Relaxed structures from a DFT study of Cu substituting for Al at the metastable form of the coincidence interface of Al-terminated θ-CuAl2(001) with N-terminated WC-type TaN(0001)

They can include metastable forms and reference structures, such as a clean host or a free molecule. Learned potentials proposed many of the starting structures, and made any amorphous part.

A slab (Al70Cu35N60Ta45), relaxed in r2SCAN with the first 48 atoms held:
210
Lattice="6.0007 6.0007 0 -12.0015 6.0007 0 0 0 35.68" pbc="T T F"
Ta 0.406 1.334 13.439
Ta 2.379 3.336 13.401
Ta -6.038 5.78 13.444
Ta -8.828 6.54 13.379
Ta -4.007 7.711 13.428
Ta -4.772 10.523 13.443
Ta -2.414 2.139 13.466
Ta -5.202 2.934 13.484
Ta -0.398 4.147 13.478
Ta -3.206 4.921 13.535
Ta 4.409 5.306 13.467
Ta 1.585 6.112 13.48
Ta -1.187 6.921 13.515
Ta -6.847 8.548 13.485
Ta -2.041 9.744 13.464
N 0.813 2.938 14.83
N -1.954 3.702 14.824
N -4.922 4.561 14.791
N -7.68 5.395 14.809
N 0.007 5.747 14.82
N -10.389 6.131 14.807
N -2.795 6.582 14.825
N -5.625 7.399 14.766
N 2.019 7.687 14.844
N -8.499 8.133 14.788
N -3.623 9.255 14.849
N -1.195 0.928 14.883
N 2.797 4.888 14.87
N -6.329 10.164 14.871
N -0.79 8.56 15.039
Al -6.528 4.344 15.823
Al -5.279 8.895 15.844
Al -0.747 2.615 15.869
Al 3.145 6.457 15.865
Al -8.827 6.557 15.943
Al -2.45 8.074 15.897
Al -5.905 11.74 15.856
Al 2.391 3.307 15.981
Cu -4.434 6.116 15.994
Al 0.831 8.003 16.276
Cu -2.296 4.646 16.617
Al 0.194 5.395 16.667
Al -6.345 6.666 17.546
Al -4.558 4.31 17.619
Cu -1.106 0.701 17.705
Cu -2.805 2.608 17.842
Cu -3.472 9.281 17.811
Cu -8.476 8.254 17.87
N -1.285 1.008 6.515
N 0.716 3.008 6.51
N -2.081 3.806 6.535
N -4.876 4.602 6.535
N 2.718 5.01 6.513
N -7.678 5.402 6.508
N -0.08 5.806 6.534
N -10.485 6.207 6.499
N -2.877 6.602 6.536
N -5.68 7.405 6.512
N 1.92 7.806 6.534
N -8.483 8.209 6.498
N -0.877 8.601 6.533
N -3.679 9.405 6.512
N -6.485 10.209 6.506
Ta 0.368 1.355 7.565
Ta -2.43 2.154 7.592
Ta -5.227 2.951 7.6
Ta 2.369 3.357 7.561
Ta -0.429 4.154 7.59
Ta -3.226 4.951 7.605
Ta 4.369 5.357 7.573
Ta -6.029 5.753 7.578
Ta 1.571 6.155 7.591
Ta -8.831 6.555 7.553
Ta -1.227 6.951 7.603
Ta -4.029 7.754 7.579
Ta -6.83 8.556 7.566
Ta -2.028 9.753 7.578
Ta -4.831 10.555 7.564
N -1.212 0.933 9.141
N 0.786 2.935 9.135
N 2.791 4.938 9.14
N -7.603 5.324 9.136
N -10.412 6.129 9.124
N -5.606 7.33 9.14
N -8.407 8.135 9.125
N -3.603 9.326 9.14
N -6.409 10.132 9.134
N -2.01 3.733 9.162
N -4.803 4.528 9.163
N -0.008 5.734 9.162
N -2.801 6.525 9.165
N 1.991 7.733 9.161
N -0.803 8.526 9.162
Ta 0.388 1.331 10.542
Ta 2.391 3.334 10.535
Ta -8.81 6.53 10.525
Ta -6.809 8.534 10.547
Ta -4.809 10.529 10.542
Ta -2.409 2.132 10.571
Ta -5.208 2.931 10.581
Ta -0.411 4.133 10.568
Ta -3.208 4.929 10.588
Ta 4.394 5.333 10.554
Ta -6.007 5.731 10.555
Ta 1.593 6.134 10.57
Ta -1.205 6.93 10.585
Ta -4.006 7.725 10.554
Ta -2.004 9.727 10.557
N -1.21 0.93 11.993
N 0.785 2.931 11.978
N -2.016 3.737 12.025
N -4.814 4.538 12.026
N 2.799 4.939 11.992
N -7.615 5.332 11.98
N -0.01 5.74 12.019
N -10.423 6.134 11.968
N -2.799 6.519 12.026
N -5.626 7.348 11.982
N 1.987 7.739 12.019
N -8.414 8.142 11.964
N -0.809 8.538 12.023
N -3.607 9.33 11.986
N -6.409 10.135 11.997
Cu 1.278 1.319 17.716
Cu 2.13 6.449 18.107
Cu -0.43 3.429 18.174
Cu -6.979 3.91 18.224
Cu -3.805 6.717 18.238
Cu -6.103 9.148 18.192
Al -8.838 5.572 18.506
Al 3.828 4.656 18.887
Al -2.365 4.775 19.231
Al -1.706 7.681 19.215
Al -5.556 11.502 19.352
Al 0.264 5.671 19.538
Al 1.682 2.999 19.595
Al -1.584 1.533 19.809
Al -4.394 2.588 19.766
Al -5.592 5.459 19.812
Al -7.331 7.48 19.893
Al -4.403 8.6 19.909
Cu -9.615 6.677 20.545
Cu 2.376 6.384 20.647
Cu -6.548 3.37 20.691
Cu -0.58 3.599 20.657
Cu -3.521 6.427 20.728
Cu -6.526 9.594 20.69
Al 0.381 1.53 21.796
Al -7.638 5.461 21.753
Al 4.407 5.525 21.797
Al -1.524 5.548 21.933
Al -2.572 8.498 21.927
Al -4.459 10.499 21.851
Al -2.672 2.538 22.023
Al -4.525 4.395 22.023
Al 1.43 4.483 21.987
Al -5.656 7.373 22
Al 0.38 7.411 21.989
Al -8.668 8.627 21.986
Cu -6.616 3.485 23.138
Cu -0.614 3.493 23.107
Cu -9.625 6.527 23.126
Cu -3.552 6.483 23.139
Cu 2.421 6.494 23.201
Cu -6.566 9.516 23.169
Al -5.843 11.754 23.834
Al -8.622 4.476 24.121
Al 0.372 5.442 24.224
Al -7.573 7.431 24.186
Al -4.489 8.512 24.155
Al 1.353 2.542 24.341
Al -4.649 2.587 24.285
Al 3.362 4.423 24.278
Al -2.605 4.5 24.279
Al -5.658 5.541 24.32
Al -1.64 1.642 24.377
Al -1.532 7.414 24.416
Cu -6.793 3.541 25.612
Cu -3.659 6.54 25.565
Cu -0.611 3.541 25.748
Al -9.941 6.209 25.731
Al -6.207 9.843 25.716
Al 2.359 6.562 25.824
Cu -0.35 0.3 26.142
Cu -3.063 2.961 26.12
Cu -5.93 7.451 26.214
Cu 1.796 4.216 26.315
Al -8.5 8.422 26.477
Al -3.391 9.443 26.5
Al -7.537 5.633 26.611
Cu -0.05 5.89 26.577
Al -4.907 4.715 26.875
Cu -1.807 7.628 26.941
Cu 0.748 8.141 26.952
Al -2.295 5.073 27.146
Cu 1.055 1.99 27.28
Al 4.025 5.034 27.45
Al -1.495 1.816 27.684
Al -4.064 7.221 27.98
Al -5.053 11.04 28.058
Al -0.024 4.026 28.351
Al -6.584 8.718 28.422
Al -0.825 9.397 28.403
Al 1.728 6.167 28.522
Al -8.988 6.709 28.621
Al -3.687 2.874 28.713
Al 2.562 3.384 28.891
Al -6.273 5.989 29.046
Al -1.056 6.535 29.092
Al -3.518 5.275 29.665

A slab (Al69Cu36N60Ta45), relaxed in r2SCAN with the first 48 atoms held:
210
Lattice="6.0007 6.0007 0 -12.0015 6.0007 0 0 0 35.68" pbc="T T F"
Ta 0.406 1.334 13.439
Ta 2.379 3.336 13.401
Ta -6.038 5.78 13.444
Ta -8.828 6.54 13.379
Ta -4.007 7.711 13.428
Ta -4.772 10.523 13.443
Ta -2.414 2.139 13.466
Ta -5.202 2.934 13.484
Ta -0.398 4.147 13.478
Ta -3.206 4.921 13.535
Ta 4.409 5.306 13.467
Ta 1.585 6.112 13.48
Ta -1.187 6.921 13.515
Ta -6.847 8.548 13.485
Ta -2.041 9.744 13.464
N 0.813 2.938 14.83
N -1.954 3.702 14.824
N -4.922 4.561 14.791
N -7.68 5.395 14.809
N 0.007 5.747 14.82
N -10.389 6.131 14.807
N -2.795 6.582 14.825
N -5.625 7.399 14.766
N 2.019 7.687 14.844
N -8.499 8.133 14.788
N -3.623 9.255 14.849
N -1.195 0.928 14.883
N 2.797 4.888 14.87
N -6.329 10.164 14.871
N -0.79 8.56 15.039
Al -6.528 4.344 15.823
Al -5.279 8.895 15.844
Al -0.747 2.615 15.869
Al 3.145 6.457 15.865
Al -8.827 6.557 15.943
Al -2.45 8.074 15.897
Al -5.905 11.74 15.856
Al 2.391 3.307 15.981
Cu -4.434 6.116 15.994
Al 0.831 8.003 16.276
Cu -2.296 4.646 16.617
Al 0.194 5.395 16.667
Al -6.345 6.666 17.546
Al -4.558 4.31 17.619
Cu -1.106 0.701 17.705
Cu -2.805 2.608 17.842
Cu -3.472 9.281 17.811
Cu -8.476 8.254 17.87
N -1.285 1.008 6.515
N 0.716 3.008 6.51
N -2.081 3.806 6.535
N -4.876 4.602 6.535
N 2.718 5.01 6.513
N -7.678 5.402 6.508
N -0.08 5.806 6.534
N -10.484 6.207 6.499
N -2.877 6.602 6.536
N -5.68 7.405 6.512
N 1.92 7.806 6.534
N -8.482 8.209 6.498
N -0.876 8.601 6.533
N -3.679 9.405 6.512
N -6.485 10.209 6.506
Ta 0.368 1.355 7.565
Ta -2.43 2.154 7.592
Ta -5.227 2.951 7.6
Ta 2.369 3.357 7.561
Ta -0.429 4.154 7.59
Ta -3.226 4.951 7.605
Ta 4.369 5.357 7.573
Ta -6.029 5.753 7.578
Ta 1.571 6.155 7.591
Ta -8.831 6.555 7.553
Ta -1.226 6.951 7.603
Ta -4.029 7.754 7.579
Ta -6.83 8.556 7.566
Ta -2.028 9.753 7.578
Ta -4.831 10.555 7.564
N -1.212 0.933 9.141
N 0.786 2.935 9.135
N 2.791 4.938 9.14
N -7.603 5.324 9.136
N -10.412 6.129 9.124
N -5.606 7.33 9.14
N -8.407 8.135 9.125
N -3.603 9.326 9.14
N -6.408 10.132 9.134
N -2.01 3.733 9.162
N -4.803 4.528 9.163
N -0.008 5.734 9.161
N -2.801 6.525 9.165
N 1.991 7.733 9.161
N -0.803 8.526 9.162
Ta 0.388 1.331 10.542
Ta 2.391 3.334 10.535
Ta -8.81 6.53 10.525
Ta -6.809 8.534 10.547
Ta -4.809 10.529 10.542
Ta -2.409 2.132 10.571
Ta -5.208 2.931 10.581
Ta -0.41 4.133 10.568
Ta -3.208 4.929 10.588
Ta 4.394 5.332 10.555
Ta -6.007 5.731 10.555
Ta 1.593 6.134 10.569
Ta -1.205 6.93 10.585
Ta -4.005 7.725 10.554
Ta -2.004 9.727 10.557
N -1.21 0.93 11.993
N 0.785 2.931 11.978
N -2.016 3.737 12.025
N -4.814 4.538 12.026
N 2.799 4.939 11.992
N -7.615 5.332 11.98
N -0.01 5.74 12.019
N -10.423 6.134 11.968
N -2.799 6.519 12.026
N -5.626 7.349 11.982
N 1.987 7.739 12.019
N -8.414 8.142 11.964
N -0.809 8.538 12.023
N -3.607 9.33 11.986
N -6.409 10.135 11.997
Cu 1.279 1.337 17.732
Cu 2.108 6.452 18.089
Cu -0.441 3.449 18.171
Cu -6.962 3.885 18.223
Cu -3.814 6.722 18.237
Cu -6.118 9.144 18.177
Al -8.802 5.567 18.497
Al 3.825 4.68 18.931
Al -2.387 4.775 19.245
Al -1.737 7.699 19.254
Al -5.512 11.443 19.257
Al 0.241 5.705 19.542
Al 1.659 3.037 19.581
Al -4.443 2.596 19.743
Al -1.521 1.544 19.814
Al -5.596 5.467 19.817
Al -7.317 7.48 19.882
Al -4.432 8.607 19.909
Cu -9.638 6.695 20.499
Cu 2.393 6.403 20.605
Cu -6.577 3.402 20.706
Cu -0.589 3.629 20.663
Cu -3.531 6.447 20.726
Cu -6.536 9.612 20.679
Al -7.65 5.486 21.8
Al 4.492 5.594 21.823
Al 0.4 1.552 21.86
Al -8.663 8.626 21.908
Al -2.637 8.562 21.935
Al -4.511 10.55 21.862
Al -2.673 2.577 21.97
Al -4.549 4.397 22.038
Al 1.386 4.515 21.96
Al -1.534 5.567 21.96
Al -5.692 7.401 22.022
Al 0.365 7.444 21.988
Cu -9.582 6.549 23.036
Cu -6.648 3.535 23.144
Cu -0.58 3.533 23.133
Cu -3.607 6.482 23.131
Cu 2.388 6.512 23.135
Cu -6.583 9.55 23.165
Al 3.234 4.382 23.942
Al -1.56 1.545 24.145
Al -5.6 11.68 24.095
Al -2.671 4.416 24.221
Al -1.599 7.472 24.211
Al -4.592 8.518 24.213
Al -8.726 4.577 24.26
Al -7.643 7.452 24.27
Al 1.405 2.376 24.373
Al -4.652 2.487 24.356
Al -5.68 5.542 24.352
Al 0.369 5.473 24.365
Cu -6.708 3.471 25.605
Cu -3.638 6.525 25.627
Cu -0.424 3.34 25.735
Al -6.72 9.832 25.674
Al 2.676 6.33 25.838
Cu -2.831 2.755 26.099
Cu -0.7 0.63 26.216
Cu 2.412 3.908 26.168
Cu -5.998 7.374 26.238
Al -3.156 8.939 26.391
Cu -1.36 7.262 26.629
Al -10.568 5.317 26.694
Al -7.79 5.473 26.651
Al -4.858 4.634 26.826
Cu 0.474 5.394 26.84
Al -2.068 4.974 26.861
Cu 0.979 7.945 26.933
Cu 1.349 1.896 27.043
Al -8.175 8.276 27.318
Al 4.254 4.988 27.972
Al -3.702 6.944 28.24
Al -5.684 9.109 28.159
Al -0.5 3.49 28.337
Al -0.796 9.225 28.265
Al -3.294 2.846 28.607
Al 2.024 6.25 28.625
Al -0.085 0.873 28.762
Al -6.617 6.606 28.79
Al -0.617 6.42 28.885
Al -9.394 6.518 28.865
Al -3.278 9.889 28.905
Cu -2.516 5.006 29.358
Al -4.928 4.818 29.609

A slab (Al70Cu35N60Ta45), relaxed in r2SCAN with the first 48 atoms held:
210
Lattice="6.0007 6.0007 0 -12.0015 6.0007 0 0 0 35.68" pbc="T T F"
Ta 0.406 1.334 13.439
Ta 2.379 3.336 13.401
Ta -6.038 5.78 13.444
Ta -8.828 6.54 13.379
Ta -4.007 7.711 13.428
Ta -4.772 10.523 13.443
Ta -2.414 2.139 13.466
Ta -5.202 2.934 13.484
Ta -0.398 4.147 13.478
Ta -3.206 4.921 13.535
Ta 4.409 5.306 13.467
Ta 1.585 6.112 13.48
Ta -1.187 6.921 13.515
Ta -6.847 8.548 13.485
Ta -2.041 9.744 13.464
N 0.813 2.938 14.83
N -1.954 3.702 14.824
N -4.922 4.561 14.791
N -7.68 5.395 14.809
N 0.007 5.747 14.82
N -10.389 6.131 14.807
N -2.795 6.582 14.825
N -5.625 7.399 14.766
N 2.019 7.687 14.844
N -8.499 8.133 14.788
N -3.623 9.255 14.849
N -1.195 0.928 14.883
N 2.797 4.888 14.87
N -6.329 10.164 14.871
N -0.79 8.56 15.039
Al -6.528 4.344 15.823
Al -5.279 8.895 15.844
Al -0.747 2.615 15.869
Al 3.145 6.457 15.865
Al -8.827 6.557 15.943
Al -2.45 8.074 15.897
Al -5.905 11.74 15.856
Al 2.391 3.307 15.981
Cu -4.434 6.116 15.994
Al 0.831 8.003 16.276
Cu -2.296 4.646 16.617
Al 0.194 5.395 16.667
Al -6.345 6.666 17.546
Al -4.558 4.31 17.619
Cu -1.106 0.701 17.705
Cu -2.805 2.608 17.842
Cu -3.472 9.281 17.811
Cu -8.476 8.254 17.87
N -1.285 1.008 6.515
N 0.716 3.008 6.51
N -2.081 3.806 6.535
N -4.876 4.602 6.535
N 2.718 5.01 6.513
N -7.678 5.402 6.508
N -0.08 5.806 6.534
N -10.485 6.207 6.499
N -2.877 6.602 6.536
N -5.68 7.405 6.512
N 1.92 7.806 6.534
N -8.482 8.209 6.498
N -0.876 8.601 6.533
N -3.679 9.405 6.512
N -6.485 10.209 6.506
Ta 0.368 1.355 7.565
Ta -2.43 2.154 7.592
Ta -5.227 2.951 7.6
Ta 2.369 3.357 7.561
Ta -0.429 4.154 7.59
Ta -3.226 4.951 7.605
Ta 4.369 5.357 7.573
Ta -6.029 5.753 7.578
Ta 1.571 6.155 7.591
Ta -8.831 6.555 7.553
Ta -1.226 6.951 7.603
Ta -4.029 7.754 7.579
Ta -6.83 8.556 7.566
Ta -2.028 9.753 7.578
Ta -4.831 10.555 7.564
N -1.212 0.933 9.141
N 0.786 2.935 9.135
N 2.791 4.938 9.14
N -7.603 5.324 9.136
N -10.412 6.129 9.124
N -5.606 7.33 9.14
N -8.407 8.135 9.124
N -3.603 9.326 9.14
N -6.409 10.132 9.134
N -2.01 3.733 9.162
N -4.803 4.528 9.163
N -0.008 5.734 9.162
N -2.801 6.525 9.165
N 1.991 7.733 9.161
N -0.803 8.526 9.162
Ta 0.388 1.331 10.542
Ta 2.391 3.334 10.535
Ta -8.81 6.53 10.525
Ta -6.809 8.534 10.547
Ta -4.809 10.529 10.542
Ta -2.409 2.132 10.571
Ta -5.208 2.931 10.581
Ta -0.411 4.133 10.568
Ta -3.208 4.929 10.588
Ta 4.394 5.333 10.554
Ta -6.007 5.731 10.555
Ta 1.593 6.134 10.57
Ta -1.205 6.93 10.585
Ta -4.005 7.725 10.554
Ta -2.004 9.727 10.557
N -1.21 0.93 11.993
N 0.785 2.931 11.978
N -2.016 3.737 12.025
N -4.814 4.538 12.026
N 2.799 4.939 11.992
N -7.615 5.333 11.98
N -0.01 5.74 12.019
N -10.423 6.134 11.968
N -2.799 6.518 12.025
N -5.626 7.349 11.982
N 1.987 7.739 12.019
N -8.414 8.142 11.964
N -0.809 8.538 12.023
N -3.607 9.33 11.986
N -6.409 10.135 11.997
Cu 1.278 1.332 17.72
Cu 2.123 6.45 18.102
Cu -0.436 3.441 18.168
Cu -6.971 3.892 18.224
Cu -3.8 6.72 18.228
Cu -6.11 9.149 18.183
Al -8.821 5.568 18.493
Al 3.828 4.673 18.922
Al -2.371 4.779 19.235
Al -1.718 7.684 19.243
Al -5.535 11.48 19.301
Al 0.257 5.681 19.543
Al 1.667 3.026 19.582
Al -1.567 1.542 19.809
Al -4.415 2.605 19.768
Al -5.59 5.455 19.812
Al -7.321 7.48 19.886
Al -4.421 8.579 19.906
Cu -9.625 6.693 20.509
Cu 2.375 6.402 20.633
Cu -6.563 3.384 20.703
Cu -0.585 3.612 20.661
Cu -3.521 6.428 20.731
Cu -6.522 9.609 20.672
Al 0.398 1.554 21.822
Al -7.644 5.461 21.781
Al 4.434 5.556 21.812
Al -4.449 10.515 21.837
Al -2.581 8.506 21.937
Al -8.666 8.635 21.938
Al -2.678 2.577 21.996
Al -4.547 4.406 22.046
Al 1.414 4.497 21.985
Al -1.527 5.551 21.957
Al -5.68 7.356 22
Al 0.367 7.428 22.004
Cu -0.585 3.512 23.125
Cu -9.583 6.545 23.062
Cu -6.576 9.527 23.134
Cu -6.631 3.516 23.165
Cu -3.57 6.467 23.152
Cu 2.4 6.501 23.17
Al -5.723 11.732 23.875
Al 3.292 4.364 24.125
Al -4.516 8.519 24.089
Al -1.624 1.623 24.239
Al -8.644 4.577 24.23
Al -4.649 2.56 24.312
Al -2.577 4.499 24.313
Al 0.389 5.421 24.332
Al -5.705 5.587 24.332
Al -1.547 7.435 24.331
Al -7.629 7.494 24.27
Al 1.354 2.367 24.418
Cu -6.784 3.52 25.643
Cu -3.659 6.534 25.623
Al -6.362 9.831 25.626
Cu -0.545 3.427 25.804
Al 2.522 6.453 25.821
Cu 5.366 6.301 26.046
Cu -3.02 2.927 26.126
Cu 1.937 4.036 26.178
Al -10.217 5.721 26.248
Cu -5.963 7.444 26.289
Al -3.383 9.078 26.38
Al -4.878 4.676 26.82
Al -7.66 5.53 26.762
Cu 0.243 5.652 26.8
Cu -1.635 7.386 26.837
Al -8.417 8.323 26.806
Cu 0.815 8.073 26.9
Cu 1.028 1.918 27.141
Al -2.083 4.935 27.209
Al 3.92 4.898 27.635
Al -1.494 1.855 27.798
Al -3.988 7.056 28.118
Al -5.823 9.299 28.22
Al -0.913 9.296 28.355
Al -11.805 5.962 28.573
Al 1.997 6.452 28.567
Al -3.652 3.12 28.7
Al -9.384 6.84 28.769
Al -3.4 10.222 28.802
Al -6.818 7.033 28.874
Al -0.594 6.611 28.988
Al -5.292 5.105 29.629
Al -2.744 5.397 29.858

A slab (Al69Cu36N60Ta45), relaxed in r2SCAN with the first 48 atoms held:
210
Lattice="6.0007 6.0007 0 -12.0015 6.0007 0 0 0 35.68" pbc="T T F"
Ta 0.406 1.334 13.439
Ta 2.379 3.336 13.401
Ta -6.038 5.78 13.444
Ta -8.828 6.54 13.379
Ta -4.007 7.711 13.428
Ta -4.772 10.523 13.443
Ta -2.414 2.139 13.466
Ta -5.202 2.934 13.484
Ta -0.398 4.147 13.478
Ta -3.206 4.921 13.535
Ta 4.409 5.306 13.467
Ta 1.585 6.112 13.48
Ta -1.187 6.921 13.515
Ta -6.847 8.548 13.485
Ta -2.041 9.744 13.464
N 0.813 2.938 14.83
N -1.954 3.702 14.824
N -4.922 4.561 14.791
N -7.68 5.395 14.809
N 0.007 5.747 14.82
N -10.389 6.131 14.807
N -2.795 6.582 14.825
N -5.625 7.399 14.766
N 2.019 7.687 14.844
N -8.499 8.133 14.788
N -3.623 9.255 14.849
N -1.195 0.928 14.883
N 2.797 4.888 14.87
N -6.329 10.164 14.871
N -0.79 8.56 15.039
Al -6.528 4.344 15.823
Al -5.279 8.895 15.844
Al -0.747 2.615 15.869
Al 3.145 6.457 15.865
Al -8.827 6.557 15.943
Al -2.45 8.074 15.897
Al -5.905 11.74 15.856
Al 2.391 3.307 15.981
Cu -4.434 6.116 15.994
Al 0.831 8.003 16.276
Cu -2.296 4.646 16.617
Al 0.194 5.395 16.667
Al -6.345 6.666 17.546
Al -4.558 4.31 17.619
Cu -1.106 0.701 17.705
Cu -2.805 2.608 17.842
Cu -3.472 9.281 17.811
Cu -8.476 8.254 17.87
N -1.285 1.008 6.515
N 0.716 3.008 6.51
N -2.081 3.806 6.535
N -4.876 4.602 6.535
N 2.718 5.01 6.513
N -7.678 5.402 6.508
N -0.08 5.806 6.534
N -10.485 6.207 6.499
N -2.877 6.602 6.536
N -5.68 7.405 6.513
N 1.92 7.806 6.533
N -8.482 8.209 6.498
N -0.876 8.601 6.533
N -3.679 9.405 6.512
N -6.485 10.209 6.506
Ta 0.368 1.355 7.565
Ta -2.43 2.154 7.592
Ta -5.227 2.951 7.6
Ta 2.369 3.357 7.561
Ta -0.429 4.154 7.589
Ta -3.226 4.951 7.605
Ta 4.369 5.357 7.573
Ta -6.029 5.753 7.578
Ta 1.571 6.155 7.591
Ta -8.831 6.555 7.553
Ta -1.226 6.951 7.603
Ta -4.029 7.754 7.579
Ta -6.83 8.556 7.566
Ta -2.028 9.753 7.578
Ta -4.831 10.555 7.564
N -1.212 0.933 9.141
N 0.786 2.935 9.135
N 2.791 4.938 9.14
N -7.603 5.324 9.136
N -10.412 6.129 9.124
N -5.606 7.33 9.14
N -8.407 8.135 9.125
N -3.603 9.326 9.14
N -6.409 10.132 9.134
N -2.01 3.733 9.162
N -4.803 4.528 9.163
N -0.008 5.734 9.161
N -2.801 6.525 9.165
N 1.991 7.733 9.161
N -0.803 8.526 9.162
Ta 0.388 1.331 10.541
Ta 2.391 3.334 10.535
Ta -8.81 6.53 10.525
Ta -6.809 8.534 10.547
Ta -4.809 10.529 10.542
Ta -2.409 2.132 10.57
Ta -5.207 2.931 10.581
Ta -0.41 4.133 10.568
Ta -3.208 4.929 10.588
Ta 4.394 5.333 10.554
Ta -6.007 5.731 10.555
Ta 1.593 6.134 10.569
Ta -1.205 6.93 10.585
Ta -4.005 7.725 10.554
Ta -2.004 9.727 10.557
N -1.21 0.93 11.993
N 0.785 2.931 11.978
N -2.016 3.737 12.025
N -4.814 4.537 12.027
N 2.799 4.939 11.992
N -7.615 5.332 11.98
N -0.01 5.74 12.019
N -10.423 6.135 11.968
N -2.799 6.518 12.026
N -5.626 7.348 11.982
N 1.987 7.739 12.018
N -8.414 8.142 11.965
N -0.809 8.538 12.023
N -3.606 9.33 11.986
N -6.409 10.135 11.997
Cu 1.28 1.365 17.749
Cu 2.118 6.444 18.11
Cu -0.442 3.451 18.168
Cu -6.97 3.898 18.214
Cu -3.821 6.722 18.236
Cu -6.095 9.128 18.177
Al -8.8 5.573 18.458
Al 3.867 4.678 18.847
Al -2.385 4.777 19.24
Al -1.733 7.695 19.213
Al -5.509 11.452 19.223
Al 1.678 3.138 19.576
Al 0.226 5.727 19.568
Al -1.584 1.502 19.824
Al -4.37 2.546 19.782
Al -5.59 5.467 19.807
Al -7.301 7.492 19.879
Al -4.403 8.613 19.912
Cu -9.643 6.765 20.389
Cu -0.597 3.612 20.643
Cu -6.53 9.631 20.641
Cu -6.535 3.366 20.67
Cu 2.387 6.32 20.669
Cu -3.528 6.444 20.724
Al -7.642 5.455 21.698
Al 0.378 1.527 21.796
Al -4.5 10.537 21.809
Al -1.527 5.571 21.939
Al 4.449 5.551 21.904
Al -2.577 8.52 21.927
Al -8.67 8.703 21.918
Al -4.508 4.394 22.029
Al -5.638 7.371 21.997
Al 0.393 7.424 22.02
Al -2.678 2.478 22.051
Al 1.402 4.49 22.083
Cu -9.59 6.554 22.882
Cu -6.63 3.526 23.111
Cu -0.625 3.494 23.06
Cu -6.558 9.526 23.095
Cu -3.547 6.515 23.151
Cu 2.391 6.472 23.254
Al -5.612 11.648 24.039
Al -8.702 4.589 24.096
Al -7.567 7.422 24.053
Al -2.666 4.449 24.214
Al -4.568 8.582 24.169
Al -1.519 1.475 24.334
Al 1.383 2.414 24.267
Al 3.45 4.402 24.312
Al -5.578 5.544 24.338
Al -4.702 2.573 24.389
Al 0.285 5.499 24.372
Al -1.559 7.482 24.388
Cu -0.642 3.488 25.507
Cu -6.746 3.571 25.567
Cu -3.62 6.691 25.648
Al 2.36 6.558 25.814
Al -6.226 10.011 26.103
Cu -2.938 2.929 26.202
Cu -5.9 7.557 26.172
Al -7.594 5.758 26.298
Al -8.638 8.344 26.31
Al -10.276 5.919 26.363
Al -3.287 9.289 26.389
Al -1.816 5.308 26.633
Cu 0.925 2.175 26.765
Cu 3.562 4.756 26.801
Al -4.677 4.719 26.948
Cu 0.976 4.777 26.913
Cu -1.638 7.668 27.053
Cu 0.812 8.182 27.133
Cu -1.591 1.156 27.519
Al -6.965 3.749 28.149
Al -0.722 3.418 28.184
Al -4.041 7.268 28.193
Cu -6.241 6.066 28.381
Al -6.731 8.431 28.472
Al 2.327 6.09 28.61
Al -4.525 10.197 28.583
Al -3.32 2.782 28.737
Al 2.439 3.239 28.681
Al -0.333 6.288 28.697
Al -8.668 6.412 28.708
Al 0.681 0.903 28.843
Al 4.855 5.007 28.907
Al -2.625 5.213 29.352
